Relaxed structures: Fm-3m ThP(100) on Fd-3m NdPt2(100)

9 cells of ThP(100) on 5 of NdPt2(100), with [01-1] along [01-3]; the film is strained by −1.5% and −1.5% in the plane and +0.5% along its normal. The learned potential PET-MAD placed the film on the substrate, for up to three pairs of terminations. DFT then relaxed up to 6 Å on each side of the interface, with the rest of the substrate held and the rest of the film rigid, and the same atoms of each slab alone.

The interface (30 Nd, 36 P, 60 Pt and 36 Th atoms), relaxed in r2SCAN+rVV10:
162
Lattice="5.473 10.9459 0 -10.9459 5.473 0 0 0 35.84" pbc="T T F"
Nd -2.743 2.743 6.973
Nd -8.216 8.216 6.973
Nd -2.743 8.216 6.973
Nd 2.73 8.216 6.973
Nd -2.743 13.689 6.973
Pt -9.629 5.478 7.935
Pt -6.789 5.471 7.942
Pt -4.156 5.478 7.935
Pt -1.317 5.47 7.942
Pt 1.317 5.478 7.935
Pt -6.789 10.944 7.942
Pt -1.317 10.943 7.942
Pt 4.156 10.943 7.942
Pt -4.156 10.951 7.935
Pt 1.317 10.951 7.935
Nd -5.479 2.739 8.903
Nd -0.006 2.739 8.903
Nd -5.479 8.212 8.903
Nd -0.006 8.212 8.903
Nd -5.479 13.685 8.903
Pt -2.738 1.382 9.835
Pt -2.743 4.093 9.834
Pt -8.211 6.855 9.835
Pt -2.738 6.855 9.835
Pt 2.735 6.855 9.835
Pt -8.216 9.566 9.834
Pt -2.744 9.566 9.834
Pt 2.729 9.566 9.834
Pt -2.738 12.328 9.835
Pt -2.744 15.039 9.834
Nd 0.002 0.006 10.862
Nd -5.471 5.479 10.862
Nd 0.002 5.479 10.862
Nd -5.471 10.952 10.862
Nd 0.002 10.952 10.862
Pt -4.1 2.737 11.832
Pt -1.362 2.737 11.822
Pt -9.573 8.21 11.832
Pt -6.835 8.21 11.822
Pt -4.1 8.21 11.832
Pt -1.362 8.21 11.822
Pt 1.373 8.21 11.832
Pt -6.835 13.683 11.822
Pt -4.1 13.683 11.832
Pt -1.362 13.683 11.822
Nd 2.751 10.938 12.75
Nd -8.224 5.484 12.776
Nd -2.735 5.486 12.803
Nd -8.205 10.934 12.782
Nd -2.743 10.97 12.798
Pt -0.102 4.112 13.749
Pt 0.087 6.846 13.708
Pt -5.56 6.856 13.734
Pt -5.481 9.589 13.699
Pt -0.017 12.296 13.713
Pt -5.45 15.076 13.728
Pt -0.084 1.397 13.797
Pt -5.489 4.111 13.756
Pt 0.116 9.567 13.759
Pt -5.394 12.331 13.817
Nd -2.837 2.64 14.679
Nd -8.229 8.174 14.73
Nd -2.748 8.249 14.731
Nd 2.856 8.262 14.679
Nd -2.726 13.774 14.765
Pt -1.391 10.864 15.535
Pt 1.383 5.371 15.579
Pt -9.576 5.51 15.604
Pt -4.109 5.635 15.585
Pt -1.365 5.7 15.61
Pt -6.849 10.861 15.606
Pt -6.83 5.467 15.725
Pt -4.116 10.736 15.731
Pt 4.088 10.846 15.697
Pt 1.359 11.05 15.71
Nd -0.089 2.912 16.677
Nd 0.07 8.285 16.674
Nd -5.488 8.157 16.864
Nd -5.402 13.307 16.948
Nd -5.525 2.967 16.991
Pt -2.743 4.065 17.193
Pt 2.709 6.926 17.305
Pt -2.642 12.398 17.323
Pt -8.352 6.91 17.573
Pt -8.232 9.607 17.598
Pt -2.733 1.384 17.684
Pt -8.347 4.244 17.705
Pt -2.722 6.842 17.676
Pt 2.731 9.591 17.684
Pt -2.483 9.696 17.774
P -7.141 8.764 19.659
Th -6.48 5.922 19.791
P -3.803 6.928 19.845
P 1.696 8.712 19.756
Th 0.975 11.465 19.812
P -1.698 1.535 19.898
Th -2.723 4.21 19.875
P -9.204 5.032 19.895
P 0.006 5.059 19.932
Th 2.721 6.004 19.898
Th 4.491 9.723 19.919
Th -4.489 9.758 19.911
P -1.732 10.549 19.927
P -5.494 12.472 19.919
Th 1.062 2.372 19.973
P -5.443 3.24 19.955
Th -1.029 7.77 19.98
Th -2.721 13.285 19.973
P -6.386 6.01 22.721
P 0.916 11.482 22.735
Th -1.826 1.468 22.837
P 0.922 2.356 22.817
P -2.742 4.2 22.787
Th -9.111 5.09 22.843
P 2.74 6.012 22.794
Th -3.665 6.936 22.814
P -0.916 7.825 22.814
Th -7.284 8.747 22.772
Th 1.821 8.749 22.805
P -4.566 9.677 22.772
P 4.555 9.676 22.781
P -2.733 13.301 22.841
Th -5.472 3.272 22.866
Th 0.005 5.089 22.869
Th -1.822 10.56 22.856
Th -5.478 12.415 22.864
P -1.826 1.455 25.741
Th 0.912 2.369 25.731
P -5.475 3.279 25.741
Th -2.737 4.193 25.731
P -9.123 5.103 25.741
P -0.002 5.103 25.741
Th -6.386 6.017 25.731
Th 2.736 6.017 25.731
P -3.65 6.928 25.741
Th -0.913 7.842 25.731
P -7.299 8.752 25.741
P 1.823 8.752 25.741
Th -4.561 9.666 25.731
Th 4.56 9.666 25.731
P -1.826 10.576 25.741
Th 0.912 11.49 25.731
P -5.475 12.401 25.741
Th -2.737 13.315 25.731
Th -1.825 1.449 28.537
Th -5.474 3.273 28.537
Th -9.123 5.097 28.537
Th -0.001 5.097 28.537
Th -3.65 6.922 28.537
Th -7.298 8.746 28.537
Th 1.824 8.746 28.537
Th -1.825 10.57 28.537
Th -5.474 12.394 28.537
P 0.911 2.361 28.742
P -2.738 4.185 28.742
P -6.386 6.01 28.742
P 2.735 6.01 28.742
P -0.913 7.834 28.742
P -4.562 9.658 28.742
P 4.56 9.658 28.742
P 0.911 11.483 28.742
P -2.738 13.307 28.742

The strained slab of Fm-3m ThP(100) alone (36 P and 36 Th atoms), relaxed in r2SCAN+rVV10:
72
Lattice="5.473 10.9459 0 -10.9459 5.473 0 0 0 22.4" pbc="T T F"
P -1.824 1.483 6.713
P -5.473 3.308 6.714
P -9.122 5.132 6.714
P 0 5.132 6.714
P -3.649 6.956 6.714
P -7.297 8.78 6.714
P 1.824 8.78 6.714
P -1.824 10.605 6.713
P -5.473 12.429 6.714
Th 0.912 2.396 6.947
Th -2.736 4.22 6.947
Th -6.385 6.044 6.947
Th 2.737 6.044 6.947
Th -0.912 7.869 6.947
Th -4.561 9.693 6.947
Th 4.561 9.693 6.947
Th 0.912 11.517 6.948
Th -2.736 13.341 6.947
P 0.912 2.398 9.739
P -2.737 4.223 9.739
P -6.386 6.047 9.739
P 2.736 6.047 9.739
P -0.913 7.871 9.739
P -4.561 9.696 9.739
P 4.56 9.696 9.739
P 0.911 11.52 9.739
P -2.737 13.344 9.739
Th -1.825 1.486 9.751
Th -5.474 3.31 9.751
Th -9.122 5.135 9.751
Th -0.001 5.135 9.751
Th -3.649 6.959 9.751
Th -7.298 8.784 9.751
Th 1.823 8.784 9.751
Th -1.825 10.608 9.751
Th -5.474 12.432 9.751
P -1.827 1.487 12.663
Th 0.911 2.401 12.653
P -5.475 3.311 12.663
Th -2.737 4.225 12.653
P -9.124 5.136 12.663
P -0.002 5.136 12.663
Th -6.386 6.049 12.653
Th 2.735 6.049 12.653
P -3.651 6.96 12.663
Th -0.913 7.874 12.653
P -7.3 8.784 12.663
P 1.822 8.784 12.663
Th -4.562 9.698 12.653
Th 4.56 9.698 12.653
P -1.827 10.609 12.663
Th 0.911 11.523 12.653
P -5.475 12.433 12.663
Th -2.737 13.347 12.653
Th -1.826 1.481 15.459
Th -5.474 3.305 15.459
Th -9.123 5.129 15.459
Th -0.001 5.129 15.459
Th -3.65 6.954 15.459
Th -7.299 8.778 15.459
Th 1.823 8.778 15.459
Th -1.826 10.602 15.459
Th -5.474 12.427 15.459
P 0.91 2.393 15.664
P -2.738 4.218 15.664
P -6.387 6.042 15.664
P 2.735 6.042 15.664
P -0.914 7.866 15.664
P -4.562 9.691 15.664
P 4.559 9.691 15.664
P 0.91 11.515 15.664
P -2.738 13.339 15.664

The interface (30 Nd, 36 P, 60 Pt and 36 Th atoms), relaxed in r2SCAN+rVV10:
162
Lattice="5.473 10.9459 0 -10.9459 5.473 0 0 0 35.84" pbc="T T F"
Pt -6.513 5.462 6.898
Pt -1.04 5.461 6.898
Pt -6.513 10.934 6.898
Pt -1.04 10.934 6.898
Pt 4.433 10.934 6.898
Nd -5.297 2.744 7.199
Nd 0.176 2.744 7.199
Nd -5.297 8.217 7.199
Nd 0.176 8.217 7.199
Nd -5.297 13.69 7.199
Pt -2.824 4.12 8.444
Pt -8.297 9.593 8.444
Pt -2.824 9.593 8.444
Pt 2.649 9.593 8.444
Pt -2.824 15.066 8.444
Pt -8.281 6.82 8.453
Pt -2.808 6.82 8.453
Pt 2.665 6.82 8.453
Pt -2.808 12.293 8.453
Pt 2.665 12.293 8.453
Nd -10.873 5.478 9.407
Nd -5.401 5.479 9.407
Nd 0.072 5.479 9.407
Nd -5.401 10.951 9.407
Nd 0.072 10.951 9.407
Pt -4.128 2.734 10.392
Pt -1.376 2.741 10.364
Pt 1.345 2.734 10.392
Pt -6.849 8.214 10.364
Pt -4.128 8.207 10.392
Pt -1.376 8.214 10.364
Pt 1.345 8.207 10.392
Pt 4.096 8.214 10.364
Pt -4.128 13.68 10.392
Pt -1.376 13.687 10.364
Nd -8.173 5.471 11.352
Nd -2.7 5.471 11.352
Nd -8.173 10.944 11.352
Nd -2.7 10.944 11.352
Nd 2.773 10.943 11.352
Pt 0 1.368 12.364
Pt -5.473 4.105 12.364
Pt 0 4.105 12.364
Pt -5.473 6.841 12.364
Pt 0 6.841 12.364
Pt -5.473 9.578 12.364
Pt 0 9.578 12.364
Pt -5.473 12.314 12.364
Pt 0 12.314 12.364
Pt -5.473 15.051 12.364
Nd -2.742 2.729 13.259
Nd -8.23 8.23 13.306
Nd -2.735 8.213 13.348
Nd 2.742 8.193 13.294
Nd -2.704 13.667 13.312
Pt -1.39 10.92 14.25
Pt 4.065 10.939 14.233
Pt -6.872 5.436 14.251
Pt -1.427 5.422 14.251
Pt -9.582 5.496 14.296
Pt -4.145 5.515 14.325
Pt 1.352 5.563 14.267
Pt 1.322 10.858 14.278
Pt -4.113 10.955 14.332
Pt -6.859 10.998 14.41
Nd -5.397 2.714 15.159
Nd -0.047 2.724 15.156
Nd 0.045 8.099 15.237
Nd -5.537 8.257 15.212
Nd -5.404 13.776 15.177
Pt 2.664 12.328 16.047
Pt 2.79 9.473 16.106
Pt -8.124 6.894 16.181
Pt -2.628 6.869 16.249
Pt -8.533 9.526 16.16
Pt -2.586 9.543 16.236
Pt -2.68 12.363 16.207
Pt -2.9 4.099 16.286
Pt -2.749 15.046 16.297
Pt 2.545 6.77 16.499
Nd -5.507 5.523 17.147
Nd 0.012 10.787 17.094
Nd -5.292 11.075 17.105
Nd -0.304 5.298 17.163
Nd -10.602 5.623 17.214
Pt -0.884 13.573 17.887
Pt -6.548 13.85 17.898
Pt -1.587 2.545 18.042
Pt -4.229 8.279 17.952
Pt -7.007 8.555 18.064
Th -3.347 13.834 19.431
Th 2.223 6.66 19.507
Th -1.628 8.357 19.717
P 1.098 9.358 19.828
P -6.033 3.934 19.929
Th -3.189 4.6 19.881
P -9.764 5.583 20.03
P -0.495 5.72 19.996
P -2.401 11.114 19.952
P -5.952 12.776 19.968
Th 0.385 2.909 20.055
Th -7.072 6.604 20.099
P -4.244 7.233 20.091
P -7.917 9.43 20.087
Th 3.88 10.163 20.052
P -2.397 1.904 20.162
Th -5.115 10.034 20.222
Th 0.329 12.095 20.187
P -3.321 13.833 22.748
P -3.316 4.714 22.828
P 2.153 6.571 22.759
P -1.513 8.358 22.777
P 0.335 2.901 22.919
Th -6.076 3.82 22.934
Th -0.568 5.647 22.933
P -7.001 6.544 22.925
Th 1.2 9.275 22.919
P 3.945 10.167 22.896
Th -2.415 11.102 22.936
Th -6.052 12.924 22.919
Th -2.387 1.987 22.985
Th -9.736 5.606 22.96
Th -4.24 7.439 22.957
Th -7.887 9.308 22.972
P -5.143 10.191 22.984
P 0.318 12.033 22.966
P -2.424 1.979 25.846
Th 0.314 2.893 25.836
P -6.073 3.803 25.846
Th -3.335 4.717 25.836
P -9.721 5.628 25.846
P -0.6 5.628 25.846
Th -6.984 6.542 25.836
Th 2.138 6.541 25.836
P -4.248 7.452 25.846
Th -1.51 8.366 25.836
P -7.897 9.276 25.846
P 1.225 9.276 25.846
Th -5.159 10.19 25.836
Th 3.962 10.19 25.836
P -2.424 11.101 25.846
Th 0.314 12.014 25.836
P -6.073 12.925 25.846
Th -3.335 13.839 25.836
Th -2.423 1.973 28.642
Th -6.072 3.797 28.642
Th -9.72 5.621 28.642
Th -0.599 5.621 28.642
Th -4.247 7.446 28.642
Th -7.896 9.27 28.642
Th 1.226 9.27 28.642
Th -2.423 11.094 28.642
Th -6.072 12.919 28.642
P 0.313 2.885 28.847
P -3.335 4.71 28.847
P -6.984 6.534 28.847
P 2.138 6.534 28.847
P -1.511 8.358 28.847
P -5.16 10.182 28.847
P 3.962 10.182 28.847
P 0.313 12.007 28.847
P -3.336 13.831 28.847

The interface (30 Nd, 36 P, 60 Pt and 36 Th atoms), relaxed in r2SCAN+rVV10:
162
Lattice="5.473 10.9459 0 -10.9459 5.473 0 0 0 35.84" pbc="T T F"
Pt -9.636 5.471 6.863
Pt -6.78 5.473 6.865
Pt -4.163 5.471 6.863
Pt -1.307 5.473 6.865
Pt 1.31 5.471 6.863
Pt -6.78 10.946 6.865
Pt -4.163 10.944 6.863
Pt -1.307 10.946 6.865
Pt 1.31 10.944 6.863
Pt 4.166 10.946 6.865
Nd -5.467 2.741 7.133
Nd 0.005 2.741 7.133
Nd -5.468 8.214 7.133
Nd 0.005 8.214 7.133
Nd -5.468 13.687 7.133
Pt -2.735 1.377 8.716
Pt -2.737 4.089 8.71
Pt -8.208 6.85 8.716
Pt -2.735 6.85 8.716
Pt 2.738 6.85 8.716
Pt -8.21 9.562 8.71
Pt -2.737 9.562 8.71
Pt 2.736 9.562 8.71
Pt -2.735 12.323 8.716
Pt -2.737 15.035 8.71
Nd 0 0.001 9.531
Nd -5.473 5.474 9.531
Nd 0 5.474 9.531
Nd -5.473 10.947 9.531
Nd 0 10.947 9.531
Pt -4.109 2.733 10.628
Pt -1.355 2.737 10.622
Pt 1.364 2.733 10.628
Pt -6.828 8.21 10.622
Pt -4.109 8.206 10.628
Pt -1.355 8.21 10.622
Pt 1.364 8.206 10.628
Pt -6.828 13.683 10.622
Pt -4.109 13.679 10.628
Pt -1.355 13.683 10.622
Nd -8.21 5.471 11.567
Nd -2.737 5.471 11.567
Nd 2.736 5.471 11.567
Nd -2.737 10.944 11.567
Nd 2.735 10.944 11.567
Pt -0.041 1.326 12.374
Pt 0.004 4.152 12.372
Pt -5.586 4.141 12.507
Pt -5.376 6.819 12.533
Pt -5.334 9.629 12.509
Pt -0.024 9.559 12.532
Pt -5.523 12.347 12.491
Pt -0.096 12.25 12.53
Pt 0.051 6.856 12.57
Pt -5.518 15.043 12.565
Nd -2.774 13.585 13.703
Nd 2.518 8.198 13.764
Nd -2.823 8.252 13.843
Nd -3.487 2.798 13.894
Nd -7.45 8.177 13.973
Pt -9.252 5.748 14.132
Pt 3.625 11.325 14.244
Pt -1.419 5.372 14.292
Pt 1.369 5.221 14.44
Pt -1.57 10.835 14.432
Pt -6.948 11.05 14.351
Pt -4.289 11.092 14.534
Pt -4.036 5.587 14.568
Pt -6.695 5.238 14.684
Pt 1.052 10.825 14.704
Nd -0.043 2.634 14.896
Nd -5.524 15.227 15.663
Pt -4.141 12.953 16.549
Pt 2.789 9.364 16.64
Pt -5.949 9.524 16.602
Pt -8.296 6.063 16.691
Pt -2.54 7.481 16.787
Pt -4.271 3.909 16.858
Nd 0.086 8.652 16.884
Pt -0.525 11.521 16.923
Pt 1.141 5.939 17.007
Nd -5.343 6.733 17.003
Nd -1.576 4.856 17.135
Nd -3.182 10.298 17.116
Nd -6.958 12.192 17.063
Nd 2.383 12.198 17.121
Nd -1.638 14.251 17.143
Nd -8.625 8.809 17.28
Pt -0.028 1.418 17.491
Pt -4.386 15.268 18.21
Th 3.084 9.463 19.785
Th -4.266 4.008 19.907
Th -7.969 5.852 19.942
Th 1.196 5.874 19.945
Th -2.447 7.634 19.932
Th -0.572 11.341 19.853
P -5.2 6.733 19.997
P 0.298 8.607 19.957
Th -6.022 9.482 19.975
P -6.985 12.205 20.016
Th -0.559 2.188 20.074
P -1.53 4.901 20.063
P -8.771 8.62 20.117
P -3.294 10.371 20.057
P 2.172 12.208 20.069
Th -4.237 13.087 20.063
P -1.498 14.057 20.085
P -5.247 15.847 20.286
P 3.017 9.474 22.835
P -4.266 4.004 22.87
P -7.911 5.845 22.898
P 1.201 5.85 22.894
P -2.439 7.654 22.874
P -6.083 9.482 22.896
P -0.614 11.312 22.861
P -4.262 13.117 22.942
P -0.62 2.191 22.956
Th -1.533 4.928 22.996
Th -5.175 6.743 22.964
Th -8.82 8.585 23.013
Th 0.288 8.582 22.96
Th -3.344 10.384 22.991
Th -7.003 12.218 22.984
Th 2.12 12.21 23.002
Th -1.53 14.047 22.998
Th -5.179 15.854 23.044
Th -0.622 2.187 25.875
Th -4.27 4.012 25.875
P -1.535 4.922 25.885
Th -7.919 5.836 25.875
Th 1.203 5.836 25.875
P -5.184 6.746 25.885
Th -2.446 7.66 25.875
P -8.832 8.571 25.885
P 0.289 8.571 25.885
Th -6.095 9.485 25.875
Th 3.027 9.485 25.875
P -3.359 10.395 25.885
Th -0.622 11.309 25.875
P -7.008 12.219 25.885
P 2.114 12.219 25.885
Th -4.27 13.133 25.875
P -1.535 14.044 25.885
P -5.184 15.868 25.885
Th -1.534 4.916 28.681
Th -5.183 6.74 28.681
Th -8.831 8.565 28.681
Th 0.29 8.565 28.681
Th -3.358 10.389 28.681
Th -7.007 12.213 28.681
Th 2.115 12.213 28.681
Th -1.534 14.037 28.681
Th -5.183 15.862 28.681
P -0.622 2.18 28.886
P -4.271 4.004 28.886
P -7.92 5.828 28.886
P 1.202 5.828 28.886
P -2.446 7.653 28.886
P -6.095 9.477 28.886
P 3.026 9.477 28.886
P -0.622 11.301 28.886
P -4.271 13.126 28.886
